Relaxed structures: C2/c PrNbO4(010) on P-4m2 Ga2AsP(100) [zincblende (110)]

3 cells of PrNbO4(010) on 4 of Ga2AsP(100), with [101] along [001]; the film is strained by +4.5% and −2.3% in the plane and −0.1% along its normal. The learned potential PET-MAD placed the film on the substrate, for up to three pairs of terminations. DFT then relaxed up to 6 Å on each side of the interface, with the rest of the substrate held and the rest of the film rigid, and the same atoms of each slab alone.

The interface (24 As, 48 Ga, 24 Nb, 96 O, 24 P and 24 Pr atoms), relaxed in r2SCAN+rVV10:
240
Lattice="0 5.5611 0 -15.6489 0 0 0 0 60.48" pbc="T T F"
As -11.736 0.17 7.472
As -7.824 0.17 7.472
As -3.912 0.17 7.472
As 0 0.17 7.472
Ga -13.693 4.547 8.208
Ga -9.781 4.547 8.208
Ga -5.869 4.547 8.208
Ga -1.956 4.547 8.208
Ga -15.642 1.435 9.594
Ga -11.73 1.435 9.594
Ga -7.818 1.435 9.594
Ga -3.906 1.435 9.594
P -13.687 2.784 9.741
P -9.775 2.784 9.741
P -5.863 2.784 9.741
P -1.951 2.784 9.741
As -15.645 0.038 11.634
As -11.733 0.038 11.634
As -7.821 0.038 11.634
As -3.908 0.038 11.634
Ga -13.689 4.15 11.692
Ga -9.776 4.15 11.692
Ga -5.864 4.15 11.692
Ga -1.952 4.15 11.692
Ga -11.737 1.439 13.619
Ga -7.824 1.439 13.619
Ga -3.912 1.439 13.619
Ga 0 1.439 13.619
P -13.693 2.781 13.619
P -9.781 2.781 13.619
P -5.868 2.781 13.619
P -1.956 2.781 13.619
As -11.737 0 15.575
As -7.824 0 15.575
As -3.912 0 15.575
As 0 0 15.575
Ga -13.693 4.122 15.575
Ga -9.781 4.122 15.575
Ga -5.868 4.122 15.575
Ga -1.956 4.122 15.575
Ga -11.737 1.439 17.531
Ga -7.824 1.439 17.531
Ga -3.912 1.439 17.531
Ga 0 1.439 17.531
P -13.693 2.781 17.531
P -9.781 2.781 17.531
P -5.868 2.781 17.531
P -1.956 2.781 17.531
As -11.737 0 19.487
As -7.824 0 19.487
As -3.912 0 19.487
As 0 0 19.487
Ga -13.693 4.122 19.487
Ga -9.781 4.122 19.487
Ga -5.868 4.122 19.487
Ga -1.956 4.122 19.487
Ga -11.737 1.439 21.444
Ga -7.824 1.439 21.444
Ga -3.912 1.439 21.444
Ga 0 1.439 21.444
P -13.693 2.781 21.444
P -9.781 2.781 21.444
P -5.868 2.781 21.444
P -1.956 2.781 21.444
As -11.737 0 23.4
As -7.824 0 23.4
As -3.912 0 23.4
As 0 0 23.4
Ga -13.693 4.122 23.4
Ga -9.781 4.122 23.4
Ga -5.868 4.122 23.4
Ga -1.956 4.122 23.4
Ga -11.728 1.449 25.331
Ga -0.006 1.472 25.322
P -13.691 2.777 25.317
P -1.971 2.784 25.333
Ga -7.818 1.403 25.411
Ga -3.931 1.418 25.405
P -9.773 2.771 25.359
P -5.873 2.785 25.383
Ga -13.746 4.127 27.242
Ga -1.921 4.187 27.231
As -15.631 0.053 27.267
Ga -9.816 4.066 27.35
As -11.766 5.505 27.251
Ga -5.85 4.08 27.395
As -7.848 5.472 27.391
As -3.903 5.554 27.415
Ga -11.833 1.67 28.871
Ga -7.9 1.515 29.201
Ga -15.575 1.552 29.154
Ga -3.765 1.625 29.246
P -1.842 2.955 29.188
P -5.87 2.712 29.294
P -9.868 2.814 29.341
P -13.692 3.001 29.279
O -15.578 0.575 30.837
O -3.29 1.181 31.135
O -8.015 1.199 31.16
O -10.467 5.274 31.211
O -12.88 1.24 31.337
O -5.566 5.114 31.3
Pr -11.817 3.392 31.864
Pr -1.619 2.85 32.083
Pr -6.737 3.161 32.089
Nb -14.317 0.608 32.219
Nb -9.307 0.488 32.318
Nb -4.33 0.224 32.376
O -3.291 4.262 32.938
O -13.758 4.465 32.851
O -10.327 1.95 33.057
O -8.371 4.559 33.114
O -15.519 1.774 33.224
O -5.262 1.699 33.257
O -2.582 1.485 33.838
O -12.984 1.641 33.909
O -7.819 1.657 33.911
O -0.691 4.527 33.869
O -11.032 4.737 33.883
O -5.723 4.654 33.959
Nb -1.487 0.323 34.855
Nb -11.95 0.445 34.901
Nb -6.732 0.429 34.851
Pr -14.569 3.184 34.916
Pr -9.353 3.218 34.94
Pr -4.132 3.11 34.964
O -0.235 1.243 35.892
O -10.65 1.312 35.904
O -5.491 1.282 35.942
O -2.807 5.048 35.866
O -13.232 5.065 35.867
O -7.99 5.088 35.884
O -13.183 2.29 36.806
O -7.967 2.29 36.806
O -2.75 2.29 36.806
O -10.699 4.05 36.805
O -5.483 4.05 36.805
O -0.266 4.05 36.805
Pr -14.552 0.391 37.747
Pr -9.336 0.391 37.747
Pr -4.12 0.391 37.747
Nb -11.942 3.173 37.866
Nb -6.726 3.173 37.866
Nb -1.51 3.173 37.866
O -11.023 1.82 38.801
O -5.807 1.82 38.801
O -0.591 1.82 38.801
O -12.863 4.522 38.799
O -7.647 4.522 38.799
O -2.431 4.522 38.799
O -13.636 1.815 39.591
O -8.419 1.815 39.591
O -3.203 1.815 39.591
O -15.47 4.523 39.59
O -10.253 4.523 39.59
O -5.037 4.523 39.59
Nb -14.553 3.168 40.522
Nb -9.337 3.168 40.522
Nb -4.121 3.168 40.522
Pr -11.943 0.39 40.642
Pr -6.727 0.39 40.642
Pr -1.51 0.39 40.642
O -10.578 2.29 41.586
O -5.362 2.29 41.586
O -0.145 2.29 41.586
O -13.309 4.048 41.581
O -8.092 4.048 41.581
O -2.876 4.048 41.581
O -13.307 1.269 42.491
O -8.091 1.269 42.491
O -2.874 1.269 42.491
O -10.575 5.071 42.492
O -5.359 5.071 42.492
O -0.142 5.071 42.492
Pr -11.944 3.171 43.433
Pr -6.728 3.171 43.433
Pr -1.511 3.171 43.433
Nb -14.55 0.392 43.553
Nb -9.334 0.392 43.553
Nb -4.118 0.392 43.553
O -15.471 1.742 44.485
O -10.255 1.742 44.485
O -5.039 1.742 44.485
O -13.632 4.601 44.487
O -8.415 4.601 44.487
O -3.199 4.601 44.487
O -12.861 1.743 45.276
O -7.645 1.743 45.276
O -2.429 1.743 45.276
O -11.027 4.595 45.277
O -5.811 4.595 45.277
O -0.595 4.595 45.277
Nb -11.945 0.388 46.208
Nb -6.729 0.388 46.208
Nb -1.512 0.388 46.208
Pr -14.551 3.171 46.328
Pr -9.335 3.171 46.328
Pr -4.119 3.171 46.328
O -10.701 1.268 47.267
O -5.484 1.268 47.267
O -0.268 1.268 47.267
O -13.186 5.071 47.272
O -7.97 5.071 47.272
O -2.753 5.071 47.272
O -13.202 2.322 48.25
O -7.986 2.322 48.25
O -2.769 2.322 48.25
O -10.686 4.019 48.241
O -5.47 4.019 48.241
O -0.253 4.019 48.241
Pr -14.555 0.393 49.153
Pr -9.339 0.393 49.153
Pr -4.123 0.393 49.153
Nb -11.944 3.177 49.324
Nb -6.727 3.177 49.324
Nb -1.511 3.177 49.324
O -10.957 1.83 50.212
O -5.741 1.83 50.212
O -0.524 1.83 50.212
O -12.957 4.502 50.212
O -7.741 4.502 50.212
O -2.524 4.502 50.212
O -13.5 1.805 51.038
O -8.284 1.805 51.038
O -3.068 1.805 51.038
O -15.642 4.511 51.008
O -10.426 4.511 51.008
O -5.21 4.511 51.008
Nb -14.574 3.164 51.879
Nb -9.357 3.164 51.879
Nb -4.141 3.164 51.879
Pr -11.956 0.382 52.06
Pr -6.74 0.382 52.06
Pr -1.524 0.382 52.06
O -10.463 2.151 52.923
O -5.246 2.151 52.923
O -0.03 2.151 52.923
O -13.485 4.198 52.92
O -8.269 4.198 52.92
O -3.053 4.198 52.92

The strained slab of C2/c PrNbO4(010) alone (24 Nb, 96 O and 24 Pr atoms), relaxed in r2SCAN+rVV10:
144
Lattice="0 5.5611 0 -15.6489 0 0 0 0 35.84" pbc="T T F"
O -13.455 1.396 7.084
O -8.238 1.396 7.084
O -3.022 1.396 7.084
O -10.456 4.933 7.081
O -5.239 4.933 7.081
O -0.023 4.933 7.081
Pr -11.946 3.157 7.954
Pr -6.73 3.157 7.954
Pr -1.514 3.157 7.954
Nb -14.559 0.378 8.12
Nb -9.343 0.378 8.119
Nb -4.126 0.378 8.119
O -15.609 1.755 8.981
O -10.393 1.754 8.981
O -5.176 1.755 8.981
O -13.506 4.556 8.964
O -8.29 4.556 8.964
O -3.073 4.556 8.964
O -12.937 1.7 9.791
O -7.72 1.7 9.791
O -2.504 1.7 9.791
O -10.952 4.624 9.79
O -5.736 4.624 9.79
O -0.519 4.624 9.79
Nb -11.934 0.389 10.706
Nb -6.718 0.389 10.706
Nb -1.502 0.389 10.706
Pr -14.546 3.166 10.827
Pr -9.329 3.166 10.827
Pr -4.113 3.166 10.827
O -10.665 1.257 11.755
O -5.449 1.257 11.755
O -0.232 1.257 11.755
O -13.205 5.077 11.75
O -7.989 5.077 11.751
O -2.773 5.077 11.75
O -13.174 2.287 12.688
O -7.958 2.287 12.688
O -2.742 2.287 12.688
O -10.69 4.047 12.687
O -5.474 4.047 12.687
O -0.258 4.047 12.687
Pr -14.543 0.388 13.63
Pr -9.327 0.388 13.63
Pr -4.111 0.388 13.63
Nb -11.934 3.17 13.749
Nb -6.717 3.17 13.749
Nb -1.501 3.17 13.749
O -11.015 1.817 14.683
O -5.798 1.817 14.683
O -0.582 1.817 14.683
O -12.855 4.519 14.682
O -7.638 4.519 14.682
O -2.422 4.519 14.682
O -13.627 1.812 15.474
O -8.411 1.812 15.474
O -3.194 1.812 15.474
O -15.461 4.52 15.472
O -10.245 4.52 15.472
O -5.028 4.52 15.472
Nb -14.545 3.165 16.404
Nb -9.328 3.165 16.404
Nb -4.112 3.165 16.404
Pr -11.934 0.387 16.524
Pr -6.718 0.387 16.524
Pr -1.502 0.387 16.524
O -10.569 2.287 17.469
O -5.353 2.287 17.469
O -0.137 2.287 17.469
O -13.3 4.045 17.463
O -8.084 4.045 17.463
O -2.867 4.045 17.463
O -13.298 1.266 18.373
O -8.082 1.266 18.373
O -2.866 1.266 18.373
O -10.566 5.068 18.374
O -5.35 5.068 18.374
O -0.134 5.068 18.374
Pr -11.935 3.168 19.316
Pr -6.719 3.168 19.316
Pr -1.503 3.168 19.316
Nb -14.542 0.389 19.435
Nb -9.325 0.389 19.435
Nb -4.109 0.389 19.435
O -15.463 1.739 20.368
O -10.246 1.739 20.368
O -5.03 1.739 20.368
O -13.623 4.598 20.369
O -8.406 4.598 20.369
O -3.19 4.598 20.369
O -12.853 1.74 21.159
O -7.636 1.74 21.159
O -2.42 1.74 21.159
O -11.019 4.592 21.16
O -5.802 4.592 21.16
O -0.586 4.592 21.16
Nb -11.936 0.385 22.091
Nb -6.72 0.385 22.091
Nb -1.504 0.385 22.091
Pr -14.543 3.168 22.21
Pr -9.326 3.168 22.21
Pr -4.11 3.168 22.21
O -10.692 1.264 23.149
O -5.476 1.264 23.149
O -0.259 1.264 23.149
O -13.177 5.068 23.155
O -7.961 5.068 23.155
O -2.745 5.068 23.155
O -13.193 2.319 24.132
O -7.977 2.319 24.132
O -2.76 2.319 24.132
O -10.677 4.016 24.124
O -5.461 4.016 24.124
O -0.245 4.016 24.124
Pr -14.547 0.39 25.036
Pr -9.33 0.39 25.036
Pr -4.114 0.39 25.036
Nb -11.935 3.174 25.206
Nb -6.719 3.174 25.206
Nb -1.502 3.174 25.206
O -10.948 1.827 26.094
O -5.732 1.827 26.094
O -0.516 1.827 26.094
O -12.948 4.499 26.095
O -7.732 4.499 26.095
O -2.516 4.499 26.095
O -13.492 1.802 26.92
O -8.275 1.802 26.92
O -3.059 1.802 26.92
O -15.634 4.508 26.891
O -10.417 4.508 26.891
O -5.201 4.508 26.891
Nb -14.565 3.161 27.762
Nb -9.349 3.161 27.762
Nb -4.132 3.161 27.762
Pr -11.948 0.379 27.943
Pr -6.731 0.379 27.943
Pr -1.515 0.379 27.943
O -10.454 2.148 28.806
O -5.237 2.148 28.806
O -0.021 2.148 28.806
O -13.477 4.195 28.803
O -8.26 4.195 28.803
O -3.044 4.195 28.803

The interface (24 As, 48 Ga, 24 Nb, 96 O, 24 P and 24 Pr atoms), relaxed in r2SCAN+rVV10:
240
Lattice="0 5.5611 0 -15.6489 0 0 0 0 60.48" pbc="T T F"
P -13.693 2.947 7.441
P -9.78 2.947 7.441
P -5.868 2.947 7.441
P -1.956 2.947 7.441
Ga -11.738 1.808 7.982
Ga -7.826 1.808 7.982
Ga -3.914 1.808 7.982
Ga -0.001 1.808 7.982
Ga -13.688 4.116 9.509
Ga -9.775 4.116 9.509
Ga -5.863 4.116 9.509
Ga -1.951 4.116 9.509
As -15.644 5.553 9.552
As -11.732 5.553 9.552
As -7.82 5.553 9.552
As -3.908 5.553 9.552
Ga -15.647 1.444 11.523
Ga -11.735 1.444 11.523
Ga -7.823 1.444 11.523
Ga -3.91 1.444 11.523
P -13.691 2.796 11.509
P -9.779 2.796 11.509
P -5.867 2.796 11.509
P -1.955 2.796 11.509
As -11.737 0 13.47
As -7.824 0 13.47
As -3.912 0 13.47
As 0 0 13.47
Ga -13.693 4.122 13.47
Ga -9.781 4.122 13.47
Ga -5.868 4.122 13.47
Ga -1.956 4.122 13.47
Ga -11.737 1.439 15.426
Ga -7.824 1.439 15.426
Ga -3.912 1.439 15.426
Ga 0 1.439 15.426
P -13.693 2.781 15.426
P -9.781 2.781 15.426
P -5.868 2.781 15.426
P -1.956 2.781 15.426
As -11.737 0 17.382
As -7.824 0 17.382
As -3.912 0 17.382
As 0 0 17.382
Ga -13.693 4.122 17.382
Ga -9.781 4.122 17.382
Ga -5.868 4.122 17.382
Ga -1.956 4.122 17.382
Ga -11.737 1.439 19.338
Ga -7.824 1.439 19.338
Ga -3.912 1.439 19.338
Ga 0 1.439 19.338
P -13.693 2.781 19.338
P -9.781 2.781 19.338
P -5.868 2.781 19.338
P -1.956 2.781 19.338
As -11.737 0 21.295
As -7.824 0 21.295
As -3.912 0 21.295
As 0 0 21.295
Ga -13.693 4.122 21.295
Ga -9.781 4.122 21.295
Ga -5.868 4.122 21.295
Ga -1.956 4.122 21.295
Ga -11.737 1.439 23.251
Ga -7.824 1.439 23.251
Ga -3.912 1.439 23.251
Ga 0 1.439 23.251
P -13.693 2.781 23.251
P -9.781 2.781 23.251
P -5.868 2.781 23.251
P -1.956 2.781 23.251
Ga -9.78 4.179 25.135
As -11.758 0.007 25.204
As -7.814 0.018 25.202
Ga -13.725 4.109 25.244
Ga -5.849 4.144 25.16
As -3.892 5.557 25.232
As -0.014 0.009 25.252
Ga -1.949 4.077 25.269
Ga -11.73 1.502 27.12
P -5.861 2.739 27.075
P -9.766 2.82 27.066
Ga -7.836 1.472 27.158
P -13.703 2.761 27.23
Ga -3.927 1.361 27.263
Ga 0.001 1.36 27.307
P -1.976 2.689 27.251
Ga -5.915 4.426 28.636
Ga -9.732 4.494 28.658
As -11.689 0.201 29.136
Ga -13.557 4.248 29.085
Ga -2.039 4.176 29.098
As -7.802 0.226 29.241
As -15.644 5.465 29.238
As -3.972 0.056 29.328
O -13.041 3.741 30.905
O -2.205 3.778 31.052
O -9.764 2.31 31.237
O -15.318 2.2 31.345
O -4.721 2.321 31.267
O -7.277 3.891 31.29
Pr -6.022 0.355 32.018
Pr -0.877 0.266 32.093
Pr -11.143 0.485 32.084
Nb -14.038 3.001 32.285
Nb -8.557 3.14 32.323
Nb -3.466 3.08 32.277
O -4.367 4.598 33.037
O -12.92 1.637 33.058
O -2.486 1.638 33.09
O -14.887 4.5 33.147
O -9.551 4.632 33.058
O -7.614 1.688 33.181
O -12.198 4.405 33.838
O -5.023 1.849 33.928
O -10.267 1.867 33.931
O -1.846 4.326 33.898
O -15.497 1.788 33.969
O -6.983 4.405 33.955
Nb -11.27 3.144 34.87
Nb -6.048 3.086 34.895
Nb -0.832 3.093 34.894
Pr -13.857 0.298 34.952
Pr -8.627 0.335 34.972
Pr -3.443 0.311 34.958
O -12.557 2.243 35.872
O -7.316 2.211 35.942
O -2.106 2.206 35.914
O -15.212 3.99 35.92
O -9.986 4.004 35.901
O -4.759 3.979 35.901
O -15.234 1.197 36.827
O -10.018 1.197 36.827
O -4.801 1.197 36.827
O -12.502 4.998 36.827
O -7.285 4.998 36.827
O -2.069 4.998 36.827
Pr -13.871 3.099 37.769
Pr -8.655 3.099 37.769
Pr -3.438 3.099 37.769
Nb -11.261 0.32 37.888
Nb -6.045 0.32 37.888
Nb -0.828 0.32 37.888
O -12.182 1.669 38.821
O -6.966 1.669 38.821
O -1.749 1.669 38.821
O -15.558 4.528 38.822
O -10.342 4.528 38.822
O -5.126 4.528 38.822
O -14.788 1.67 39.612
O -9.572 1.67 39.612
O -4.356 1.67 39.612
O -12.954 4.523 39.613
O -7.738 4.523 39.613
O -2.522 4.523 39.613
Nb -13.872 0.315 40.544
Nb -8.656 0.315 40.544
Nb -3.439 0.315 40.544
Pr -11.262 3.098 40.663
Pr -6.045 3.098 40.663
Pr -0.829 3.098 40.663
O -12.627 1.195 41.602
O -7.411 1.195 41.602
O -2.195 1.195 41.602
O -15.113 4.998 41.608
O -9.897 4.998 41.608
O -4.68 4.998 41.608
O -15.11 2.218 42.514
O -9.894 2.218 42.514
O -4.677 2.218 42.514
O -12.626 3.977 42.513
O -7.41 3.977 42.513
O -2.193 3.977 42.513
Pr -11.263 0.318 43.455
Pr -6.046 0.318 43.455
Pr -0.83 0.318 43.455
Nb -13.869 3.1 43.575
Nb -8.653 3.1 43.575
Nb -3.436 3.1 43.575
O -12.95 1.748 44.509
O -7.734 1.748 44.509
O -2.517 1.748 44.509
O -14.79 4.45 44.507
O -9.574 4.45 44.507
O -4.357 4.45 44.507
O -15.562 1.742 45.299
O -10.346 1.742 45.299
O -5.13 1.742 45.299
O -12.18 4.451 45.298
O -6.964 4.451 45.298
O -1.748 4.451 45.298
Nb -11.264 3.096 46.23
Nb -6.047 3.096 46.23
Nb -0.831 3.096 46.23
Pr -13.87 0.318 46.35
Pr -8.654 0.318 46.35
Pr -3.437 0.318 46.35
O -12.505 2.217 47.294
O -7.288 2.217 47.294
O -2.072 2.217 47.294
O -15.236 3.975 47.288
O -10.019 3.975 47.288
O -4.803 3.975 47.288
O -15.221 1.166 48.263
O -10.005 1.166 48.263
O -4.788 1.166 48.263
O -12.521 5.03 48.272
O -7.304 5.03 48.272
O -2.088 5.03 48.272
Pr -13.874 3.101 49.175
Pr -8.658 3.101 49.175
Pr -3.441 3.101 49.175
Nb -11.262 0.324 49.345
Nb -6.046 0.324 49.345
Nb -0.83 0.324 49.345
O -12.276 1.649 50.234
O -7.059 1.649 50.234
O -1.843 1.649 50.234
O -15.492 4.538 50.234
O -10.276 4.538 50.234
O -5.059 4.538 50.234
O -14.961 1.658 51.03
O -9.745 1.658 51.03
O -4.529 1.658 51.03
O -12.819 4.513 51.06
O -7.603 4.513 51.06
O -2.387 4.513 51.06
Nb -13.892 0.311 51.901
Nb -8.676 0.311 51.901
Nb -3.46 0.311 51.901
Pr -11.275 3.09 52.082
Pr -6.059 3.09 52.082
Pr -0.842 3.09 52.082
O -12.804 1.345 52.942
O -7.588 1.345 52.942
O -2.371 1.345 52.942
O -14.998 4.859 52.945
O -9.781 4.859 52.945
O -4.565 4.859 52.945
